Relaxed surfaces of Cu2CdIn2Se5 (Cm)

Miller indices refer to the conventional cell with roughly a = 21.6 Å, b = 4.2 Å, c = 5.9 Å, beta = 105.6°. A slab's termination, or an adsorbate's site, needn't be the most stable one. Unless it was free, the lattice is the bulk crystal's, which may come from another functional.

A (312) slab (5 Cd, 10 Cu, 10 In and 25 Se atoms), relaxed in r2SCAN with the first 10 atoms held:
50
Lattice="10.1752 0 0 3.4242 12.0154 0 0 0 23" pbc="T T F"
Se 4.204 2.242 11.345
Se 4.201 9.598 11.392
Cu 3.424 11.884 11.43
In 6.841 2.28 11.52
Se 10.961 4.934 11.456
Cu 10.168 7.251 11.487
In 6.83 9.533 11.494
Cd 3.432 4.825 11.561
Se 11.178 11.859 11.617
Se 7.77 7.128 11.655
Se 7.633 7.192 7.01
Se 4.376 2.076 7.159
Se 11.045 4.56 7.229
Se 4.416 9.355 7.162
Se 11.018 11.904 7.308
In 3.371 4.24 7.904
Cd 10.009 6.97 7.865
Cu 6.636 9.125 7.874
Cu 6.553 1.892 7.955
In 3.276 11.403 8.024
Cu 3.522 1.2 9.204
Cu 3.484 8.613 9.22
Se 7.557 3.536 9.326
Cd 6.86 6.263 9.307
Se 7.522 10.808 9.303
In 10.171 3.456 9.438
Se 4.182 6.167 9.378
In 10.12 10.695 9.443
Se 1.071 1.075 9.589
Se 11.26 8.375 9.62
Se 0.779 1.119 13.374
Se 11.013 8.505 13.428
In 3.42 1.1 13.641
Se 7.537 3.761 13.568
In 3.464 8.235 13.558
Se 7.858 10.713 13.635
Cd 10.203 3.682 13.693
Se 4.455 5.876 13.722
Cu 6.91 6.218 13.744
Cu 10.363 10.866 13.721
Cu 3.083 4.502 15.044
Cu 6.63 9.22 14.993
In 9.868 6.928 15.137
In 13.247 11.548 15.061
Cd 6.471 2.068 15.234
Se 4.377 9.461 15.708
Se 3.958 2.409 15.773
Se 7.472 7.214 15.832
Se 11.089 4.803 15.877
Se 10.887 11.785 15.898

A (010) slab (5 Cd, 10 Cu, 10 In and 25 Se atoms), relaxed in r2SCAN:
50
Lattice="5.8577 0 0 0.0281 20.8482 0 0 0 22.6999" pbc="T T F"
Se 1.425 18.863 6.878
Se 1.531 1.974 7.037
Se 1.547 5.982 7.019
Se 1.669 10.346 6.966
Se 1.664 14.511 7.07
In 0.381 16.698 7.622
Cu 0.47 0.007 7.718
Cu 0.536 3.964 7.743
Cd 0.367 8.164 7.667
In 0.429 12.364 7.776
Cd 2.86 18.949 9.111
In 2.933 2.009 9.169
In 2.965 6.036 9.169
Se 4.166 8.412 9.239
Cu 2.645 10.378 9.169
Cu 2.803 14.452 9.222
Se 4.623 4.053 9.316
Se 4.173 12.401 9.255
Se 4.225 16.476 9.259
Se 4.616 20.828 9.315
Cu 0.016 0.03 11.35
Se 1.425 1.985 11.35
Cu 0.072 3.981 11.35
Se 1.416 6.043 11.35
Cd 5.777 8.265 11.35
Se 1.563 10.408 11.35
In 5.767 12.405 11.35
Se 1.57 14.493 11.35
In 5.84 16.621 11.35
Se 1.365 18.793 11.35
Se 4.623 4.053 13.384
Se 4.173 12.401 13.445
Se 4.225 16.476 13.441
Se 4.616 20.828 13.385
In 2.933 2.009 13.531
In 2.965 6.036 13.531
Se 4.166 8.412 13.461
Cu 2.645 10.378 13.531
Cu 2.803 14.452 13.478
Cd 2.86 18.949 13.588
In 0.429 12.364 14.924
Cu 0.47 0.007 14.982
Cu 0.536 3.964 14.957
Cd 0.367 8.164 15.033
In 0.381 16.698 15.078
Se 1.664 14.511 15.63
Se 1.531 1.974 15.663
Se 1.547 5.982 15.681
Se 1.669 10.346 15.734
Se 1.425 18.863 15.822

A (20-1) slab (6 Cd, 12 Cu, 12 In and 30 Se atoms), relaxed in r2SCAN with the first 32 atoms held:
60
Lattice="8.3199 0 0 2.08 10.8316 0 0 0 31.2921" pbc="T T F"
Se 4.16 5.657 11.604
Se 8.32 5.657 11.604
Cd 2.08 1.171 11.693
Cd 6.24 1.171 11.693
Se 4.16 9.593 12.704
Se 8.32 9.593 12.704
Cu 2.08 5.386 12.827
Cu 6.24 5.386 12.827
Se 2.08 3.066 13.623
Se 6.24 3.066 13.623
Cu 2.08 9.241 13.863
Cu 6.24 9.241 13.863
Se 2.08 6.947 14.671
Se 6.24 6.947 14.671
In 4.16 2.509 15.155
In 8.32 2.509 15.155
Se 2.08 10.816 15.738
Se 6.24 10.816 15.738
In 4.16 6.514 16.223
In 8.32 6.514 16.223
Se 4.16 4.066 17.242
Se 8.32 4.066 17.242
Cd 4.16 10.411 17.33
Cd 8.32 10.411 17.33
Se 4.16 8.001 18.341
Se 8.32 8.001 18.341
Cu 2.08 3.794 18.465
Cu 6.24 3.794 18.465
Se 2.08 1.475 19.26
Se 6.24 1.475 19.26
Cu 2.08 7.649 19.5
Cu 6.24 7.649 19.5
Se 2.081 4.332 7.739
Se 6.231 4.689 7.76
Cu 2.077 6.525 8.074
Se 6.246 8.388 8.916
Se 2.082 8.512 9.111
Cu 10.381 10.754 9.123
In 4.237 4.34 9.298
In 8.238 4.371 9.286
Cu 6.258 10.593 9.322
Se 4.161 1.824 10.205
Se 8.318 1.867 10.21
In 4.274 8.084 10.64
In 8.214 8.084 10.643
Se 2.08 5.343 20.315
Se 6.24 5.336 20.326
In 4.16 1.007 20.817
In 8.32 1.005 20.817
Se 2.075 9.296 21.335
Se 6.239 9.297 21.334
In 4.15 4.942 21.951
In 8.329 4.941 21.951
Cd 4.157 8.355 22.615
Cd 8.315 8.352 22.619
Se 3.993 2.456 22.931
Se 8.486 2.455 22.931
Cu 6.24 2.447 22.983
Se 4.169 6.331 24.054
Se 8.321 6.327 24.055
